Relaxed structures: Fm-3m NaF(100) on R-3m RbHoSe2(10-14)

12 cells of NaF(100) on 3 of RbHoSe2(10-14), with [011] along [20-2-1]; the film is strained by −2.6% and −4.0% in the plane and +1.3% along its normal. The learned potential PET-MAD placed the film on the substrate, for up to three pairs of terminations. DFT then relaxed up to 6 Å on each side of the interface, with the rest of the substrate held and the rest of the film rigid, and the same atoms of each slab alone.

The interface (96 F, 18 Ho, 96 Na, 18 Rb and 36 Se atoms), relaxed in r2SCAN+rVV10:
264
Lattice="0 9.2543 0 -12.5285 0 0 0 0 50.4" pbc="T T F"
Rb -10.435 8.978 7.65
Rb -6.259 8.978 7.65
Rb -2.083 8.978 7.65
Se -12.527 2.468 7.661
Se -8.351 2.468 7.661
Se -4.175 2.468 7.661
Ho -10.442 4.283 8.147
Ho -6.266 4.283 8.147
Ho -2.09 4.283 8.147
Se -8.353 6.285 8.11
Se -4.177 6.285 8.11
Se 0 6.285 8.11
Se -10.441 4.351 10.907
Se -6.265 4.351 10.907
Se -2.089 4.351 10.907
Rb -8.352 1.654 10.976
Rb -4.176 1.654 10.976
Rb 0.001 1.654 10.976
Ho -8.354 6.362 10.993
Ho -4.178 6.362 10.993
Ho -0.002 6.362 10.993
Se -10.442 8.289 11.202
Se -6.266 8.289 11.202
Se -2.089 8.289 11.202
Se -8.352 6.275 13.904
Se -4.176 6.275 13.904
Se 0 6.275 13.904
Rb -10.441 3.6 14.124
Rb -6.264 3.6 14.124
Rb -2.088 3.6 14.124
Ho -10.441 8.228 14.124
Ho -6.264 8.228 14.124
Ho -2.088 8.228 14.124
Se -8.352 0.926 14.344
Se -4.176 0.926 14.344
Se 0 0.926 14.344
Se -10.441 8.159 16.991
Se -6.264 8.159 16.991
Se -2.088 8.159 16.991
Ho -8.352 0.858 17.211
Ho -4.176 0.858 17.211
Ho 0 0.858 17.211
Rb -8.352 5.485 17.211
Rb -4.176 5.485 17.211
Rb 0 5.485 17.211
Se -10.441 2.811 17.431
Se -6.264 2.811 17.431
Se -2.088 2.811 17.431
Se -8.344 0.798 20.11
Se -4.186 0.798 20.109
Se -0.001 0.792 20.074
Rb -10.436 7.382 20.228
Rb -2.09 7.381 20.228
Ho -10.442 2.737 20.279
Ho -6.266 2.746 20.341
Ho -2.089 2.737 20.279
Se -0.001 4.685 20.418
Rb -6.265 7.377 20.371
Se -8.352 4.686 20.508
Se -4.179 4.686 20.507
Se -10.482 2.737 23.13
Se -2.051 2.737 23.13
Ho -0.002 4.768 23.226
Se -6.266 2.788 23.312
Ho -8.435 4.738 23.347
Ho -4.097 4.738 23.346
Rb -0.001 0.099 23.426
Se -10.474 6.68 23.433
Se -2.058 6.68 23.432
Rb -8.358 0.111 23.529
Rb -4.173 0.11 23.517
Se -6.266 6.56 23.72
F -0.004 4.489 25.536
F -9.054 4.488 25.566
F -3.486 4.488 25.566
Na -10.895 2.851 25.995
Na -1.647 2.852 25.996
Na -10.888 6.067 26.18
Na -1.652 6.067 26.181
F -0.007 1.325 26.306
Na -7.734 2.862 26.328
Na -4.811 2.861 26.321
F -9.352 1.332 26.444
F -3.193 1.332 26.442
Na -7.716 6.078 26.441
Na -4.827 6.078 26.439
Na -10.935 9.032 26.525
Na -1.609 9.033 26.521
F -6.273 1.295 26.635
F -0.007 7.525 26.552
F -6.271 4.438 26.706
F -9.349 7.535 26.684
F -3.194 7.535 26.682
Na -4.727 9.055 26.747
Na -7.819 9.056 26.751
F -6.273 7.607 26.875
F -10.966 2.98 28.562
F -1.58 2.98 28.558
Na -0.009 1.42 28.657
F -10.97 5.955 28.737
F -1.577 5.955 28.737
Na -9.427 1.401 28.785
Na -3.121 1.401 28.783
F -7.871 2.927 28.837
F -4.676 2.927 28.838
Na -0.009 4.462 28.796
Na -0.01 7.525 28.786
F -10.989 9.111 28.839
F -1.557 9.112 28.837
Na -6.274 1.4 28.894
Na -9.393 4.465 28.886
Na -6.273 4.46 28.877
Na -3.155 4.464 28.883
F -7.862 5.987 28.918
F -4.684 5.988 28.917
Na -9.417 7.538 28.893
Na -3.13 7.538 28.89
Na -6.274 7.537 29.012
F -7.863 9.114 28.986
F -4.684 9.114 28.984
F -0.01 1.412 31.108
F -0.009 4.459 31.116
F -0.009 7.542 31.145
Na -10.986 9.105 31.141
Na -1.563 9.105 31.141
F -9.43 1.402 31.166
F -6.273 1.393 31.21
F -3.118 1.402 31.165
Na -10.978 2.923 31.159
Na -7.843 2.922 31.168
Na -4.704 2.922 31.169
Na -1.571 2.923 31.159
F -9.428 4.461 31.175
F -6.274 4.462 31.196
F -3.119 4.461 31.174
Na -10.979 6.01 31.159
Na -7.845 6.006 31.201
Na -4.702 6.007 31.2
Na -1.569 6.01 31.158
F -9.426 7.548 31.197
F -3.122 7.548 31.196
F -6.274 7.553 31.249
Na -7.854 9.107 31.213
Na -4.694 9.107 31.211
Na -9.405 1.387 33.497
Na -6.273 1.387 33.497
Na -3.141 1.387 33.497
Na -0.009 1.387 33.497
F -10.972 2.929 33.497
F -7.839 2.929 33.497
F -4.707 2.929 33.497
F -1.575 2.929 33.497
Na -9.405 4.471 33.497
Na -6.273 4.471 33.497
Na -3.141 4.471 33.497
Na -0.009 4.471 33.497
F -10.972 6.014 33.497
F -7.839 6.014 33.497
F -4.707 6.014 33.497
F -1.575 6.014 33.497
Na -9.405 7.556 33.497
Na -6.273 7.556 33.497
Na -3.141 7.556 33.497
Na -0.009 7.556 33.497
F -10.972 9.099 33.497
F -7.839 9.099 33.497
F -4.707 9.099 33.497
F -1.575 9.099 33.497
F -9.405 1.387 35.8
F -6.273 1.387 35.8
F -3.141 1.387 35.8
F -0.009 1.387 35.8
Na -10.972 2.929 35.8
Na -7.839 2.929 35.8
Na -4.707 2.929 35.8
Na -1.575 2.929 35.8
F -9.405 4.471 35.8
F -6.273 4.471 35.8
F -3.141 4.471 35.8
F -0.009 4.471 35.8
Na -10.972 6.014 35.8
Na -7.839 6.014 35.8
Na -4.707 6.014 35.8
Na -1.575 6.014 35.8
F -9.405 7.556 35.8
F -6.273 7.556 35.8
F -3.141 7.556 35.8
F -0.009 7.556 35.8
Na -10.972 9.099 35.8
Na -7.839 9.099 35.8
Na -4.707 9.099 35.8
Na -1.575 9.099 35.8
Na -9.405 1.387 38.102
Na -6.273 1.387 38.102
Na -3.141 1.387 38.102
Na -0.009 1.387 38.102
F -10.972 2.929 38.102
F -7.839 2.929 38.102
F -4.707 2.929 38.102
F -1.575 2.929 38.102
Na -9.405 4.471 38.102
Na -6.273 4.471 38.102
Na -3.141 4.471 38.102
Na -0.009 4.471 38.102
F -10.972 6.014 38.102
F -7.839 6.014 38.102
F -4.707 6.014 38.102
F -1.575 6.014 38.102
Na -9.405 7.556 38.102
Na -6.273 7.556 38.102
Na -3.141 7.556 38.102
Na -0.009 7.556 38.102
F -10.972 9.099 38.102
F -7.839 9.099 38.102
F -4.707 9.099 38.102
F -1.575 9.099 38.102
F -9.398 1.391 40.413
F -6.266 1.391 40.413
F -3.134 1.391 40.413
F -0.002 1.391 40.413
Na -10.966 2.932 40.422
Na -7.834 2.932 40.422
Na -4.701 2.932 40.422
Na -1.569 2.932 40.422
F -9.398 4.476 40.413
F -6.266 4.476 40.413
F -3.134 4.476 40.413
F -0.002 4.476 40.413
Na -10.966 6.017 40.422
Na -7.834 6.017 40.422
Na -4.701 6.017 40.422
Na -1.569 6.017 40.422
F -9.398 7.56 40.413
F -6.266 7.56 40.413
F -3.134 7.56 40.413
F -0.002 7.56 40.413
Na -10.966 9.102 40.422
Na -7.834 9.102 40.422
Na -4.701 9.102 40.422
Na -1.569 9.102 40.422
Na -9.405 1.384 42.718
Na -6.272 1.384 42.718
Na -3.14 1.384 42.718
Na -0.008 1.384 42.718
Na -9.405 4.469 42.718
Na -6.272 4.469 42.718
Na -3.14 4.469 42.718
Na -0.008 4.469 42.718
Na -9.405 7.554 42.718
Na -6.272 7.554 42.718
Na -3.14 7.554 42.718
Na -0.008 7.554 42.718
F -10.969 2.927 42.762
F -7.837 2.927 42.762
F -4.705 2.927 42.762
F -1.573 2.927 42.762
F -10.969 6.012 42.762
F -7.837 6.012 42.762
F -4.705 6.012 42.762
F -1.573 6.012 42.762
F -10.969 9.097 42.762
F -7.837 9.097 42.762
F -4.705 9.097 42.762
F -1.573 9.097 42.762

The strained slab of Fm-3m NaF(100) alone (96 F and 96 Na atoms), relaxed in r2SCAN+rVV10:
192
Lattice="0 9.2543 0 -12.5285 0 0 0 0 30.24" pbc="T T F"
F -9.407 1.386 7.018
F -6.275 1.386 7.016
F -3.143 1.386 7.017
F -0.011 1.386 7.017
Na -10.974 2.928 7.033
Na -7.842 2.929 7.033
Na -4.709 2.928 7.033
Na -1.577 2.928 7.034
F -9.407 4.471 7.016
F -6.275 4.471 7.017
F -3.143 4.471 7.017
F -0.011 4.471 7.016
Na -10.974 6.013 7.031
Na -7.842 6.013 7.034
Na -4.71 6.013 7.033
Na -1.577 6.013 7.033
F -9.408 7.556 7.016
F -6.275 7.555 7.018
F -3.143 7.555 7.016
F -0.011 7.556 7.017
Na -10.973 9.099 7.035
Na -7.842 9.097 7.032
Na -4.71 9.097 7.033
Na -1.577 9.098 7.031
Na -9.408 1.387 9.341
Na -6.277 1.387 9.34
Na -3.144 1.387 9.341
Na -0.012 1.387 9.341
F -10.974 2.929 9.345
F -7.842 2.929 9.345
F -4.71 2.929 9.345
F -1.578 2.93 9.346
Na -9.409 4.471 9.34
Na -6.277 4.472 9.341
Na -3.144 4.472 9.34
Na -0.012 4.472 9.34
F -10.974 6.014 9.344
F -7.843 6.014 9.346
F -4.71 6.014 9.346
F -1.578 6.014 9.345
Na -9.409 7.556 9.34
Na -6.277 7.556 9.345
Na -3.144 7.556 9.339
Na -0.012 7.556 9.34
F -10.974 9.099 9.346
F -7.842 9.099 9.345
F -4.71 9.099 9.345
F -1.578 9.099 9.345
F -9.409 1.389 11.661
F -6.276 1.388 11.661
F -3.144 1.388 11.662
F -0.012 1.388 11.662
Na -10.975 2.931 11.661
Na -7.843 2.931 11.662
Na -4.711 2.93 11.662
Na -1.579 2.93 11.662
F -9.409 4.473 11.661
F -6.276 4.473 11.662
F -3.144 4.473 11.661
F -0.012 4.473 11.661
Na -10.975 6.016 11.662
Na -7.843 6.015 11.662
Na -4.71 6.015 11.662
Na -1.579 6.016 11.661
F -9.408 7.558 11.662
F -6.276 7.558 11.662
F -3.144 7.558 11.661
F -0.012 7.558 11.661
Na -10.976 9.1 11.662
Na -7.843 9.1 11.662
Na -4.71 9.1 11.661
Na -1.579 9.1 11.662
Na -9.409 1.389 13.978
Na -6.277 1.389 13.978
Na -3.145 1.389 13.978
Na -0.013 1.389 13.978
F -10.975 2.932 13.978
F -7.843 2.932 13.978
F -4.711 2.932 13.978
F -1.579 2.932 13.978
Na -9.409 4.474 13.978
Na -6.277 4.474 13.978
Na -3.145 4.474 13.978
Na -0.013 4.474 13.978
F -10.975 6.016 13.978
F -7.843 6.016 13.978
F -4.711 6.016 13.978
F -1.579 6.016 13.978
Na -9.409 7.559 13.978
Na -6.277 7.559 13.978
Na -3.145 7.559 13.978
Na -0.013 7.559 13.978
F -10.975 9.101 13.978
F -7.843 9.101 13.978
F -4.711 9.101 13.978
F -1.579 9.101 13.978
F -9.409 1.389 16.28
F -6.277 1.389 16.28
F -3.145 1.389 16.28
F -0.013 1.389 16.28
Na -10.975 2.932 16.28
Na -7.843 2.932 16.28
Na -4.711 2.932 16.28
Na -1.579 2.932 16.28
F -9.409 4.474 16.28
F -6.277 4.474 16.28
F -3.145 4.474 16.28
F -0.013 4.474 16.28
Na -10.975 6.016 16.28
Na -7.843 6.016 16.28
Na -4.711 6.016 16.28
Na -1.579 6.016 16.28
F -9.409 7.559 16.28
F -6.277 7.559 16.28
F -3.145 7.559 16.28
F -0.013 7.559 16.28
Na -10.975 9.101 16.28
Na -7.843 9.101 16.28
Na -4.711 9.101 16.28
Na -1.579 9.101 16.28
Na -9.409 1.389 18.583
Na -6.277 1.389 18.583
Na -3.145 1.389 18.583
Na -0.013 1.389 18.583
F -10.975 2.932 18.583
F -7.843 2.932 18.583
F -4.711 2.932 18.583
F -1.579 2.932 18.583
Na -9.409 4.474 18.583
Na -6.277 4.474 18.583
Na -3.145 4.474 18.583
Na -0.013 4.474 18.583
F -10.975 6.016 18.583
F -7.843 6.016 18.583
F -4.711 6.016 18.583
F -1.579 6.016 18.583
Na -9.409 7.559 18.583
Na -6.277 7.559 18.583
Na -3.145 7.559 18.583
Na -0.013 7.559 18.583
F -10.975 9.101 18.583
F -7.843 9.101 18.583
F -4.711 9.101 18.583
F -1.579 9.101 18.583
F -9.401 1.393 20.894
F -6.269 1.393 20.894
F -3.137 1.393 20.894
F -0.005 1.393 20.894
Na -10.969 2.935 20.902
Na -7.837 2.935 20.902
Na -4.705 2.935 20.902
Na -1.573 2.935 20.902
F -9.401 4.478 20.894
F -6.269 4.478 20.894
F -3.137 4.478 20.894
F -0.005 4.478 20.894
Na -10.969 6.02 20.902
Na -7.837 6.02 20.902
Na -4.705 6.02 20.902
Na -1.573 6.02 20.902
F -9.401 7.563 20.894
F -6.269 7.563 20.894
F -3.137 7.563 20.894
F -0.005 7.563 20.894
Na -10.969 9.105 20.902
Na -7.837 9.105 20.902
Na -4.705 9.105 20.902
Na -1.573 9.105 20.902
Na -9.408 1.387 23.198
Na -6.276 1.387 23.198
Na -3.144 1.387 23.198
Na -0.011 1.387 23.198
F -10.973 2.93 23.243
F -7.841 2.93 23.243
F -4.709 2.93 23.243
F -1.577 2.93 23.243
Na -9.408 4.471 23.198
Na -6.276 4.471 23.198
Na -3.144 4.471 23.198
Na -0.011 4.471 23.198
F -10.973 6.015 23.243
F -7.841 6.015 23.243
F -4.709 6.015 23.243
F -1.577 6.015 23.243
Na -9.408 7.556 23.198
Na -6.276 7.556 23.198
Na -3.144 7.556 23.198
Na -0.011 7.556 23.198
F -10.973 9.1 23.243
F -7.841 9.1 23.243
F -4.709 9.1 23.243
F -1.577 9.1 23.243
